Relaxed point defects in CdMgPtO4 (P1)

Each is one defect in a periodic cell, named by the atoms that it adds and removes. Nearby atoms may have rearranged, and its site needn't be the most stable one. Unless it was free, the lattice is the bulk crystal's, which may come from another functional.

One interstitial O atom (Cd16Mg16O65Pt16, charge -2), loosely relaxed in r2SCAN:
113
Lattice="-6.1953 -6.0535 -8.7494 0.0071 -12.395 0.0032 -6.4021 6.0606 8.7605" pbc="T T T"
O -6.412 -16.903 -6.67
O -6.43 -10.681 -6.676
Mg -7.76 -15.312 -6.436
O -6.463 -13.782 -6.367
Mg -7.776 -12.263 -6.44
Mg -7.803 -9.121 -6.431
O -6.511 -7.599 -6.352
Mg -7.799 -6.064 -6.423
Cd -4.628 -10.848 -5.468
Cd -4.619 -4.524 -5.446
O -7.862 -15.117 -4.398
O -7.902 -12.49 -4.38
O -7.896 -8.94 -4.405
O -7.919 -6.295 -4.37
Mg -6.266 -13.78 -4.331
Mg -6.311 -7.604 -4.338
Pt -3.156 -7.614 -4.277
O -4.7 -6.272 -4.156
Pt -3.128 -13.8 -4.129
O -4.68 -12.459 -4.057
O -4.689 -9 -4.101
O -4.681 -15.175 -4.029
Cd -7.917 -10.686 -3.213
Cd -7.931 -4.492 -3.23
O -9.718 -13.875 -2.282
O -9.711 -7.719 -2.326
O -6.043 -13.873 -2.197
O -6.069 -7.695 -2.237
O -3.411 -7.685 -2.216
Mg -4.733 -12.333 -2.077
Pt -4.752 -9.223 -2.093
Mg -4.791 -6.112 -2.138
O -9.732 -10.8 -2.005
O -6.083 -10.766 -1.96
O -9.724 -4.514 -1.981
O -6.112 -4.501 -1.953
Pt -4.739 -2.999 -2.043
O -3.407 -1.493 -2.034
O -3.401 -10.747 -1.908
O -3.419 -4.557 -1.913
Cd -7.874 -1.559 -1.16
Cd -7.85 -7.752 -1.103
Cd -1.532 -7.749 -1.104
Cd -1.502 -1.545 -1.052
O -11.098 -12.147 -0.089
O -11.074 -9.563 -0.104
O -11.086 -5.811 -0.073
O -11.111 -3.225 -0.089
O -4.67 -12.139 0.004
Pt -9.484 -10.877 0.032
O -4.771 -9.511 -0.027
O -4.783 -5.875 -0.019
O -4.689 -3.247 0.004
Pt -6.327 -10.899 0.093
Pt -3.165 -10.807 0.12
Pt -0.044 -10.838 0.067
O -7.862 -9.685 0.082
O -7.882 -5.739 0.056
Pt -3.181 -4.611 0.114
Pt -0.055 -4.581 0.065
Pt -9.495 -4.543 0.051
Pt -6.345 -4.528 0.103
O -7.921 -12.176 0.163
O -1.63 -12.108 0.201
O -1.594 -9.506 0.205
O -1.609 -5.906 0.163
O -1.646 -3.308 0.224
O -7.929 -3.244 0.209
O -9.148 -7.706 0.515
Cd -11.11 -7.664 1.288
Cd -4.863 -7.633 1.401
Cd -11.131 -1.422 1.39
Cd -4.84 -1.444 1.418
O -9.292 -10.854 2.027
O -9.297 -4.61 2.043
O -6.578 -10.854 2.08
O -2.941 -10.823 2.112
Mg -8.104 -9.143 2.135
Mg -8.101 -6.327 2.11
O -6.599 -4.642 2.089
O -2.957 -4.649 2.105
O -6.697 -7.743 2.327
Mg -7.929 -3.076 2.336
Mg -7.931 0 2.327
O -2.989 -7.737 2.416
O -6.646 -1.541 2.403
O -2.982 -1.53 2.416
O -9.323 -1.53 2.484
O -9.468 -7.713 2.742
Cd -4.785 -4.726 3.239
Cd -4.775 1.472 3.242
O -8.025 -9.079 4.347
Mg -6.466 -7.745 4.333
Pt -3.233 -7.76 4.422
O -8.022 -6.426 4.405
O -8.014 -2.864 4.375
Pt -3.251 -1.567 4.426
Mg -6.424 -1.534 4.408
O -8.042 -0.227 4.396
O -4.805 -6.46 4.518
O -4.791 -9.123 4.591
O -4.809 -2.929 4.592
O -4.798 -0.231 4.566
Cd -8.074 -4.639 5.513
Cd -8.079 1.587 5.521
O -6.191 -7.825 6.461
Mg -4.905 -6.271 6.529
O -6.158 -1.633 6.503
Pt -4.857 -3.175 6.603
Mg -4.845 -0.075 6.593
Pt -4.882 3.057 6.593
O -6.236 -4.693 6.772
O -6.232 1.539 6.767

One interstitial O atom (Cd16Mg16O65Pt16, charge -1, atomic moments summing to 0.9 μB), loosely relaxed in r2SCAN:
113
Lattice="-6.1953 -6.0535 -8.7494 0.0071 -12.395 0.0032 -6.4021 6.0606 8.7605" pbc="T T T"
O -6.422 -16.902 -6.674
O -6.433 -10.686 -6.679
Mg -7.787 -15.321 -6.436
O -6.504 -13.784 -6.362
Mg -7.799 -12.255 -6.438
Mg -7.803 -9.123 -6.422
O -6.517 -7.6 -6.352
Mg -7.802 -6.066 -6.414
Cd -4.63 -10.84 -5.471
Cd -4.63 -4.557 -5.457
O -7.869 -15.117 -4.401
O -7.907 -12.49 -4.381
O -7.89 -8.94 -4.391
O -7.911 -6.296 -4.358
Mg -6.273 -13.784 -4.337
Pt -9.433 -7.62 -4.295
Mg -6.309 -7.609 -4.333
Pt -3.153 -7.617 -4.275
Pt -3.113 -13.809 -4.18
O -4.7 -6.283 -4.152
O -4.664 -15.182 -4.059
O -4.659 -12.473 -4.078
O -4.689 -9.002 -4.099
Cd -7.919 -10.692 -3.213
Cd -7.932 -4.485 -3.231
O -9.714 -13.876 -2.282
O -9.7 -7.711 -2.268
O -6.033 -13.876 -2.213
O -6.069 -7.699 -2.221
O -3.414 -7.691 -2.215
Mg -4.729 -12.336 -2.096
Pt -4.753 -9.228 -2.094
Mg -4.786 -6.117 -2.139
Pt -4.731 -3.004 -2.071
O -3.38 -1.503 -2.117
O -9.727 -10.799 -1.993
O -6.081 -10.774 -1.961
O -9.721 -4.511 -1.979
O -6.107 -4.496 -1.954
O -3.401 -10.753 -1.915
O -3.414 -4.559 -1.922
Cd -7.864 -1.557 -1.169
Cd -7.833 -7.75 -1.062
Cd -1.54 -7.752 -1.107
Cd -1.499 -1.545 -1.053
O -11.091 -12.143 -0.08
O -11.075 -9.566 -0.095
O -11.08 -5.809 -0.085
O -11.102 -3.229 -0.09
O -4.681 -12.147 -0.008
Pt -9.48 -10.877 0.039
O -4.774 -9.52 -0.028
O -4.785 -5.873 -0.022
O -4.706 -3.25 -0.015
Pt -6.324 -10.899 0.088
Pt -3.168 -10.816 0.113
Pt -0.047 -10.841 0.068
O -7.855 -9.681 0.09
O -7.883 -5.749 0.074
Pt -3.182 -4.61 0.106
Pt -0.056 -4.578 0.064
Pt -9.491 -4.538 0.052
Pt -6.343 -4.533 0.096
O -7.919 -12.174 0.164
O -1.627 -12.11 0.195
O -1.6 -9.515 0.2
O -1.61 -5.9 0.158
O -1.642 -3.308 0.22
O -7.923 -3.245 0.204
O -9.17 -7.737 0.611
Cd -11.226 -7.655 1.233
Cd -4.875 -7.631 1.4
Cd -11.133 -1.43 1.396
Cd -4.834 -1.448 1.421
O -9.286 -10.848 2.036
O -9.294 -4.589 2.044
O -6.572 -10.849 2.08
O -2.95 -10.835 2.105
O -6.589 -4.635 2.087
O -2.963 -4.639 2.097
Mg -8.031 -9.215 2.188
Mg -8.047 -6.242 2.184
O -6.72 -7.735 2.319
Mg -7.926 -3.06 2.334
Mg -7.927 -0.007 2.331
O -3.008 -7.735 2.415
O -6.638 -1.538 2.407
O -9.322 -1.525 2.486
O -2.991 -1.534 2.451
O -9.559 -7.617 2.676
Cd -4.775 -4.709 3.25
Cd -4.77 1.462 3.252
O -8.016 -9.084 4.312
Mg -6.446 -7.741 4.335
Pt -3.237 -7.759 4.422
O -8.018 -6.423 4.376
O -8.009 -2.866 4.375
Mg -6.42 -1.537 4.415
O -8.038 -0.231 4.398
O -4.806 -6.454 4.517
O -4.795 -9.121 4.59
O -4.796 -2.924 4.615
O -4.789 -0.236 4.576
Cd -8.071 -4.64 5.516
Cd -8.077 1.586 5.516
O -6.193 -7.822 6.454
Mg -4.898 -6.271 6.531
O -6.15 -1.634 6.52
Pt -4.853 -3.178 6.617
Mg -4.855 -0.06 6.584
Pt -4.88 3.061 6.591
O -6.229 -4.691 6.771
O -6.236 1.549 6.766

One interstitial Mg atom (Cd16Mg17O64Pt16, charge +2), loosely relaxed in r2SCAN:
113
Lattice="-6.1953 -6.0535 -8.7494 0.0071 -12.395 0.0032 -6.4021 6.0606 8.7605" pbc="T T T"
O -6.416 -16.852 -6.752
O -6.244 -10.826 -6.71
Cd -4.74 -15.233 -6.531
O -6.34 -13.745 -6.461
Mg -7.822 -12.231 -6.462
Mg -7.756 -9.078 -6.415
Mg -7.86 -6.052 -6.44
O -6.407 -7.494 -6.284
Cd -4.75 -5.529 -5.847
Cd -4.536 -10.404 -5.259
O -7.877 -15.104 -4.48
O -7.93 -12.473 -4.434
O -7.862 -8.909 -4.394
O -7.943 -6.256 -4.38
Mg -6.357 -13.754 -4.326
Pt -3.206 -13.73 -4.331
O -4.747 -12.371 -4.304
Pt -3.169 -7.568 -4.183
Mg -6.382 -7.537 -4.182
O -4.727 -15.118 -4.144
O -4.772 -8.823 -3.955
O -4.708 -6.264 -3.95
Cd -7.947 -10.687 -3.251
Cd -7.929 -4.437 -3.255
O -9.71 -13.908 -2.33
O -6.079 -13.809 -2.275
O -3.421 -13.813 -2.293
O -9.725 -7.706 -2.273
Mg -4.804 -12.255 -2.195
O -6.094 -7.612 -2.07
O -3.403 -7.649 -2.128
Pt -4.778 -2.948 -2.133
O -9.733 -10.792 -2.005
Pt -4.792 -9.145 -1.994
Mg -4.786 -6.056 -2.015
O -9.735 -4.567 -2.014
O -6.144 -10.671 -1.928
O -3.47 -10.711 -1.942
O -6.134 -4.451 -1.939
O -3.441 -4.478 -1.911
Cd -1.571 -1.555 -1.183
Cd -1.497 -7.721 -1.075
Cd -7.873 -1.528 -1.148
Cd -7.938 -7.734 -1.039
O -11.084 -3.319 -0.18
O -11.101 -12.155 -0.114
O -11.107 -9.537 -0.118
O -11.086 -5.928 -0.057
O -4.804 -12.083 -0.026
Pt -0.085 -10.851 -0.021
Pt -9.532 -10.843 0.012
O -4.8 -9.491 0.027
O -4.775 -5.799 0.039
Pt -9.513 -4.611 0.01
Pt -0.055 -4.619 0.008
O -4.781 -3.214 -0.049
O -1.664 -12.123 0.129
Pt -6.394 -10.808 0.113
Pt -3.217 -10.815 0.087
O -1.628 -9.541 0.146
Pt -6.376 -4.533 0.103
Pt -3.185 -4.531 0.111
O -7.961 -12.109 0.171
O -7.996 -9.542 0.19
O -1.642 -5.855 0.158
O -7.935 -5.845 0.152
O -7.993 -3.28 0.178
O -1.575 -3.276 0.202
Cd -11.175 -1.643 1.172
Cd -4.878 -7.591 1.41
Cd -4.861 -1.414 1.426
Mg -11.238 -6.448 1.905
O -9.441 -10.769 2.035
O -9.407 -4.673 2.022
O -6.636 -10.834 2.112
O -2.966 -10.824 2.071
O -6.61 -4.597 2.098
O -2.903 -4.58 2.097
Mg -7.952 -9.249 2.285
Mg -1.649 -9.225 2.252
O -6.732 -7.717 2.307
Mg -7.958 -6.163 2.282
Mg -7.98 -3.046 2.308
Mg -7.95 -0.008 2.331
O -2.984 -7.7 2.365
O -9.572 -7.584 2.383
O -6.7 -1.539 2.359
O -2.988 -1.532 2.429
O -9.464 -1.445 2.534
Cd -4.746 -4.696 3.217
Cd -4.779 1.454 3.237
O -8.098 -9.011 4.295
Mg -6.47 -7.711 4.337
O -8.072 -6.369 4.317
O -8.086 -2.867 4.333
Pt -3.25 -7.753 4.375
Mg -6.449 -1.554 4.378
Pt -3.249 -1.559 4.434
O -8.043 -0.218 4.398
O -4.811 -9.114 4.539
O -4.814 -6.446 4.479
O -4.812 -0.26 4.532
O -4.792 -2.928 4.588
Cd -8.093 -4.612 5.536
Cd -8.149 1.623 5.475
O -6.187 -7.84 6.425
Mg -4.888 -6.286 6.487
O -6.183 -1.658 6.458
Mg -4.901 -0.088 6.543
Pt -4.885 3.03 6.525
Pt -4.871 -3.173 6.582
O -6.231 -4.705 6.713
O -6.271 1.533 6.721

One interstitial Cd atom (Cd17Mg16O64Pt16, charge +2), loosely relaxed in r2SCAN:
113
Lattice="-6.1953 -6.0535 -8.7494 0.0071 -12.395 0.0032 -6.4021 6.0606 8.7605" pbc="T T T"
O -6.435 -16.888 -6.71
O -6.327 -10.744 -6.731
Cd -4.752 -15.347 -6.367
O -6.43 -13.861 -6.357
Mg -7.829 -12.246 -6.433
Mg -7.763 -9.107 -6.407
Mg -7.869 -6.078 -6.424
O -6.405 -7.511 -6.279
Cd -4.767 -5.654 -5.885
Cd -4.58 -10.521 -5.281
O -7.893 -15.122 -4.433
O -7.919 -12.478 -4.399
O -7.869 -8.935 -4.381
O -7.936 -6.293 -4.372
Mg -6.364 -13.777 -4.259
Pt -3.166 -13.773 -4.252
O -4.721 -12.425 -4.203
Mg -6.375 -7.586 -4.17
Pt -3.173 -7.626 -4.184
O -4.707 -15.14 -4.079
O -4.765 -8.903 -3.966
O -4.706 -6.311 -3.947
Cd -7.959 -10.697 -3.215
Cd -7.9 -4.476 -3.25
O -9.709 -13.901 -2.302
O -9.729 -7.705 -2.264
O -6.082 -13.845 -2.214
O -3.427 -13.836 -2.219
Mg -4.807 -12.29 -2.136
O -6.094 -7.656 -2.074
O -3.402 -7.699 -2.133
Pt -4.775 -2.98 -2.082
O -9.736 -10.78 -1.954
Pt -4.793 -9.188 -1.992
Mg -4.783 -6.099 -2.012
O -9.724 -4.552 -2.048
O -6.152 -10.703 -1.902
O -3.467 -10.744 -1.914
O -6.124 -4.49 -1.919
O -3.445 -4.514 -1.889
Cd -1.557 -1.561 -1.155
Cd -1.503 -7.749 -1.068
Cd -7.885 -1.537 -1.107
Cd -7.936 -7.768 -1.04
O -11.088 -5.872 -0.224
O -11.081 -3.32 -0.206
O -11.106 -12.154 -0.064
O -11.115 -9.525 -0.062
O -4.812 -12.1 0.006
Pt -0.089 -10.852 0.024
O -4.806 -9.509 0.038
O -4.773 -5.843 0.045
Pt -9.501 -4.607 -0.022
Pt -0.072 -4.599 -0.023
O -4.784 -3.254 -0.01
Pt -9.54 -10.84 0.062
Pt -6.403 -10.823 0.138
Pt -3.225 -10.832 0.111
O -7.944 -5.868 0.145
Pt -6.372 -4.572 0.119
Pt -3.191 -4.566 0.129
O -7.974 -12.117 0.2
O -1.665 -12.13 0.155
O -1.641 -9.55 0.183
O -7.996 -9.548 0.23
O -1.631 -5.87 0.159
O -7.971 -3.305 0.193
O -1.603 -3.289 0.213
Cd -11.183 -1.702 1.171
Cd -4.867 -7.619 1.418
Cd -4.862 -1.433 1.449
Cd -11.172 -6.598 1.785
O -9.387 -4.687 2
O -6.645 -10.861 2.137
O -2.981 -10.854 2.097
O -9.446 -10.813 2.084
O -6.607 -4.626 2.112
O -2.923 -4.608 2.115
Mg -7.935 -9.272 2.337
Mg -1.688 -9.272 2.3
O -6.702 -7.738 2.344
Mg -7.93 -6.187 2.31
Mg -7.98 -3.077 2.315
Mg -7.957 -0.037 2.347
O -2.989 -7.713 2.398
O -6.707 -1.567 2.364
O -2.986 -1.564 2.438
O -9.433 -7.75 2.481
O -9.469 -1.489 2.532
Cd -4.754 -4.708 3.242
Cd -4.794 1.46 3.258
O -8.08 -2.911 4.335
O -8.047 -9.04 4.367
Pt -3.247 -7.75 4.406
Mg -6.448 -7.717 4.368
O -8.053 -6.393 4.354
Mg -6.455 -1.591 4.382
Pt -3.25 -1.585 4.442
O -8.054 -0.267 4.407
O -4.808 -9.101 4.54
O -4.802 -6.438 4.521
O -4.819 -0.289 4.502
O -4.796 -2.948 4.62
Cd -8.173 1.566 5.482
Cd -8.094 -4.634 5.566
O -6.177 -7.829 6.457
Mg -4.885 -6.276 6.528
O -6.189 -1.657 6.465
Mg -4.906 -0.077 6.48
Pt -4.88 3.037 6.519
Pt -4.877 -3.171 6.619
O -6.273 1.544 6.689
O -6.235 -4.698 6.758

One interstitial Pt atom (Cd16Mg16O64Pt17, charge +4), loosely relaxed in r2SCAN:
113
Lattice="-6.1953 -6.0535 -8.7494 0.0071 -12.395 0.0032 -6.4021 6.0606 8.7605" pbc="T T T"
O -6.244 -10.858 -6.751
O -6.456 -16.795 -6.731
Cd -4.773 -15.215 -6.565
Pt -4.765 -12.251 -6.621
O -6.272 -13.583 -6.436
Mg -7.799 -9.021 -6.416
O -6.432 -7.456 -6.31
Cd -4.783 -5.539 -5.891
Cd -3.665 -10.475 -4.722
O -4.764 -12.398 -4.552
O -7.887 -15.108 -4.536
O -7.946 -12.472 -4.446
O -7.887 -8.899 -4.403
O -7.959 -6.252 -4.391
Mg -6.408 -13.773 -4.309
Pt -3.212 -13.743 -4.339
O -4.725 -15.123 -4.167
Mg -6.394 -7.554 -4.215
Pt -3.206 -7.58 -4.204
O -4.812 -8.866 -4.001
O -4.705 -6.263 -3.979
Cd -7.93 -10.677 -3.269
Cd -7.944 -4.436 -3.28
O -9.701 -13.934 -2.349
O -6.079 -13.788 -2.306
O -3.434 -13.802 -2.315
O -9.737 -7.681 -2.272
O -3.43 -7.651 -2.157
Pt -4.789 -2.948 -2.15
O -6.103 -7.618 -2.096
Mg -4.819 -12.281 -2.04
O -9.687 -10.784 -1.972
O -3.47 -10.724 -2.003
Pt -4.812 -9.144 -2.02
Mg -4.805 -6.057 -2.039
O -9.758 -4.578 -2.032
O -6.147 -4.443 -1.964
O -6.142 -10.689 -1.925
O -3.465 -4.476 -1.925
Cd -1.566 -1.552 -1.19
Cd -7.878 -1.502 -1.153
Cd -7.941 -7.763 -1.068
Cd -1.527 -7.698 -1.092
O -11.107 -3.346 -0.201
O -11.081 -9.532 -0.09
O -4.806 -3.201 -0.073
O -11.081 -12.156 -0.047
O -4.8 -12.085 -0.002
Pt -9.514 -10.841 0.045
Pt -0.062 -10.85 0.012
O -4.797 -9.489 0.007
O -4.801 -5.79 0.026
Pt -9.535 -4.637 -0.03
Pt -0.095 -4.626 -0.013
O -1.655 -12.114 0.116
Pt -6.391 -10.805 0.122
Pt -3.216 -10.813 0.058
O -1.624 -9.537 0.121
O -11.122 -5.959 0.059
O -7.941 -5.855 0.117
O -1.684 -5.854 0.15
Pt -6.396 -4.527 0.072
Pt -3.214 -4.523 0.095
O -8.034 -3.292 0.145
O -7.949 -12.112 0.194
O -7.979 -9.536 0.212
O -1.592 -3.282 0.177
Cd -11.182 -1.715 1.203
Cd -4.894 -7.598 1.381
Cd -4.859 -1.423 1.426
O -3.012 -10.849 2.035
O -9.541 -4.849 1.969
O -6.631 -10.849 2.119
O -9.445 -10.747 2.071
O -6.652 -4.576 2.072
O -2.921 -4.544 2.082
Mg -1.765 -9.293 2.227
Mg -7.901 -6.171 2.231
Mg -7.926 -2.975 2.25
Mg -7.903 -9.296 2.309
O -6.734 -7.724 2.34
O -2.987 -7.695 2.342
Mg -1.691 -6.143 2.284
Mg -7.955 -0.006 2.345
Mg -1.686 0.01 2.301
O -9.609 -7.546 2.381
O -6.682 -1.518 2.385
O -3.007 -1.515 2.431
O -9.449 -1.476 2.513
Cd -4.765 -4.685 3.212
Cd -4.794 1.448 3.25
O -8.094 -8.976 4.336
O -8.178 -6.26 4.286
O -8.18 -2.986 4.296
Pt -3.262 -7.752 4.357
Mg -6.456 -7.689 4.353
Mg -6.441 -1.562 4.383
Pt -3.261 -1.553 4.432
O -8.05 -0.26 4.41
O -4.825 -9.108 4.524
O -4.811 -6.431 4.489
O -4.832 -0.265 4.521
O -4.791 -2.939 4.608
Cd -8.173 1.599 5.458
Cd -7.896 -4.612 5.725
O -6.178 -7.822 6.426
Mg -4.82 -6.308 6.517
O -6.194 -1.693 6.458
Mg -4.932 -0.1 6.495
Pt -4.897 3.024 6.507
Pt -4.833 -3.172 6.604
O -6.282 1.523 6.704
O -6.114 -4.748 6.773

One interstitial Pt atom (Cd16Mg16O64Pt17, charge +2), loosely relaxed in r2SCAN:
113
Lattice="-6.1953 -6.0535 -8.7494 0.0071 -12.395 0.0032 -6.4021 6.0606 8.7605" pbc="T T T"
O -6.239 -16.797 -6.827
O -6.339 -10.841 -6.708
Pt -4.755 -15.446 -6.556
Mg -7.851 -12.267 -6.451
Mg -7.783 -6.1 -6.456
Mg -7.825 -15.386 -6.449
Mg -7.783 -9.131 -6.448
O -6.488 -7.625 -6.367
O -6.275 -14.08 -6.29
Cd -4.601 -10.586 -5.297
Cd -3.875 -4.67 -4.737
O -7.881 -15.159 -4.416
O -7.871 -12.539 -4.444
O -7.887 -8.936 -4.433
O -7.908 -6.281 -4.409
Mg -6.356 -7.589 -4.319
Mg -6.333 -13.854 -4.219
Pt -3.204 -13.845 -4.214
O -4.721 -12.475 -4.165
Pt -3.19 -7.63 -4.248
O -4.739 -8.937 -4.014
O -4.761 -6.367 -4.043
O -4.728 -2.787 -3.906
Cd -7.913 -10.716 -3.3
Cd -7.866 -4.515 -3.229
O -9.7 -13.868 -2.328
O -9.725 -7.708 -2.349
O -3.385 -13.831 -2.158
O -6.106 -7.681 -2.16
O -3.414 -7.692 -2.184
O -6.069 -13.848 -2.135
Mg -4.786 -12.297 -2.112
O -9.742 -10.782 -2.124
Pt -4.792 -9.195 -2.037
Mg -4.812 -6.152 -2.03
O -9.676 -4.503 -1.998
O -6.138 -10.716 -1.942
O -3.451 -10.736 -1.927
O -6.096 -4.495 -1.874
O -3.442 -4.547 -1.896
Pt -4.756 -2.967 -1.949
Cd -1.497 -7.78 -1.155
Cd -7.94 -7.75 -1.125
Cd -7.911 -1.559 -1.089
Cd -1.507 -1.538 -1.062
O -11.105 -9.484 -0.317
O -11.103 -12.11 -0.243
O -11.046 -5.851 -0.207
Pt -9.555 -10.803 -0.096
Pt -0.057 -10.803 -0.086
O -11.058 -3.235 -0.116
O -4.795 -12.086 0.004
O -4.8 -9.504 0.002
Pt -9.489 -4.579 0.022
Pt -0.023 -4.593 0.023
Pt -6.398 -10.815 0.094
Pt -3.2 -10.82 0.1
O -7.986 -9.535 0.138
O -7.953 -5.89 0.142
O -4.773 -5.909 0.053
O -1.574 -5.917 0.131
Pt -3.174 -4.637 0.134
O -4.756 -3.33 0.112
O -7.994 -12.091 0.151
O -1.62 -12.088 0.163
O -1.627 -9.525 0.156
Pt -6.359 -4.612 0.153
O -7.934 -3.315 0.23
O -1.607 -3.341 0.204
Cd -11.155 -1.293 1.32
Cd -4.854 -1.426 1.433
Cd -4.868 -7.663 1.459
Cd -11.18 -6.657 1.746
O -9.549 -10.69 1.912
O -9.375 -4.76 2.035
O -6.664 -10.867 2.093
O -2.921 -10.871 2.084
O -6.609 -4.651 2.142
O -2.915 -4.657 2.11
Mg -7.966 -9.308 2.254
O -6.752 -7.783 2.328
Mg -7.9 -6.186 2.299
Mg -7.967 -3.082 2.322
O -6.698 -1.554 2.338
Mg -7.956 -0.073 2.252
O -2.943 -7.775 2.372
O -2.973 -1.544 2.373
O -9.625 -7.993 2.534
O -9.392 -1.547 2.492
Cd -4.743 -4.708 3.242
Cd -4.775 1.478 3.191
O -8.143 -9.187 4.328
Mg -6.477 -7.792 4.348
O -8.098 -6.477 4.304
O -8.047 -2.868 4.341
Mg -6.444 -1.534 4.332
O -8.169 -0.14 4.33
Pt -3.229 -7.789 4.385
O -4.817 -6.503 4.43
O -4.803 -2.877 4.45
Pt -3.239 -1.554 4.367
O -4.799 -0.231 4.476
O -4.792 -9.135 4.561
Cd -8.137 -4.668 5.465
Cd -7.975 1.567 5.694
O -6.204 -7.858 6.418
Mg -4.913 -6.274 6.425
O -6.177 -1.611 6.39
Pt -4.888 -3.168 6.455
Mg -4.838 -0.071 6.473
O -6.26 -4.694 6.607
Pt -4.839 3.067 6.565
O -6.16 1.542 6.76

One interstitial Pt atom (Cd16Mg16O64Pt17, charge +3, atomic moments summing to 1 μB), loosely relaxed in r2SCAN:
113
Lattice="-6.1953 -6.0535 -8.7494 0.0071 -12.395 0.0032 -6.4021 6.0606 8.7605" pbc="T T T"
O -6.251 -10.836 -6.831
O -6.427 -16.778 -6.724
Pt -4.778 -12.241 -6.622
Cd -4.754 -15.19 -6.532
Mg -7.849 -12.194 -6.46
Mg -7.872 -6.038 -6.451
O -6.278 -13.593 -6.351
Mg -7.778 -9.049 -6.439
O -6.42 -7.453 -6.324
Cd -4.765 -5.554 -5.913
Cd -3.744 -10.568 -4.741
O -7.868 -15.072 -4.507
O -7.933 -12.449 -4.426
O -7.875 -8.907 -4.424
O -7.949 -6.262 -4.403
Mg -6.372 -13.734 -4.243
Pt -3.215 -13.748 -4.247
Mg -6.382 -7.563 -4.229
Pt -3.21 -7.596 -4.219
O -4.715 -15.136 -4.107
O -4.741 -12.412 -4.125
O -4.8 -8.887 -4.007
O -4.705 -6.267 -3.991
Cd -7.917 -10.662 -3.251
Cd -7.914 -4.43 -3.306
O -9.708 -13.907 -2.351
O -9.732 -7.684 -2.306
O -3.416 -13.855 -2.217
O -6.093 -13.833 -2.208
O -3.422 -7.662 -2.173
Mg -4.812 -12.294 -2.062
O -6.105 -7.633 -2.118
O -9.752 -4.541 -2.113
Pt -4.791 -2.975 -2.102
O -9.688 -10.774 -1.973
O -3.454 -10.713 -1.952
Pt -4.803 -9.152 -2.02
Mg -4.806 -6.074 -2.045
O -6.153 -4.472 -1.951
O -6.141 -10.682 -1.905
O -3.463 -4.505 -1.915
Cd -7.944 -7.762 -1.085
Cd -1.515 -7.699 -1.11
Cd -1.539 -1.553 -1.138
Cd -7.91 -1.52 -1.117
O -11.116 -3.333 -0.26
O -11.127 -5.922 -0.215
O -11.076 -9.512 -0.095
Pt -9.556 -4.639 -0.097
Pt -0.092 -4.629 -0.085
O -11.081 -12.144 -0.046
O -4.788 -12.067 0.012
Pt -9.513 -10.829 0.044
Pt -0.054 -10.828 0.017
O -4.794 -9.476 0.017
O -4.807 -5.82 0.024
O -4.815 -3.24 -0.031
O -1.644 -12.091 0.139
Pt -6.385 -10.798 0.129
Pt -3.205 -10.793 0.088
O -1.612 -9.513 0.141
O -7.97 -5.868 0.095
O -1.673 -5.866 0.126
Pt -6.412 -4.557 0.082
Pt -3.215 -4.548 0.104
O -7.949 -12.1 0.198
O -7.977 -9.526 0.212
O -8.035 -3.309 0.162
O -1.607 -3.296 0.193
Cd -11.181 -1.749 1.187
Cd -4.891 -7.597 1.411
Cd -4.861 -1.423 1.422
O -9.575 -4.829 1.903
O -6.623 -10.85 2.129
O -2.977 -10.818 2.069
O -9.437 -10.739 2.067
O -6.676 -4.601 2.08
O -2.924 -4.566 2.091
Mg -7.958 -6.177 2.234
Mg -7.959 -2.999 2.238
Mg -7.898 -9.296 2.316
Mg -1.712 -9.245 2.252
O -6.752 -7.708 2.324
O -2.976 -7.677 2.347
Mg -7.951 -0.009 2.337
O -6.697 -1.542 2.361
O -2.991 -1.523 2.402
O -9.634 -7.524 2.482
O -9.459 -1.468 2.497
Cd -4.779 -4.692 3.191
Cd -4.776 1.467 3.251
O -8.086 -8.988 4.306
Mg -6.479 -7.672 4.345
O -8.173 -6.267 4.319
O -8.21 -3.008 4.269
Pt -3.251 -7.725 4.359
Mg -6.45 -1.577 4.356
Pt -3.253 -1.564 4.405
O -8.057 -0.271 4.395
O -4.822 -9.072 4.489
O -4.815 -6.419 4.485
O -4.831 -0.283 4.475
O -4.788 -2.947 4.588
Cd -8.204 1.601 5.428
Cd -7.925 -4.6 5.719
O -6.193 -7.801 6.417
O -6.203 -1.7 6.413
Mg -4.833 -6.291 6.513
Mg -4.935 -0.085 6.452
Pt -4.905 3.047 6.467
Pt -4.836 -3.168 6.588
O -6.293 1.552 6.619
O -6.13 -4.731 6.772
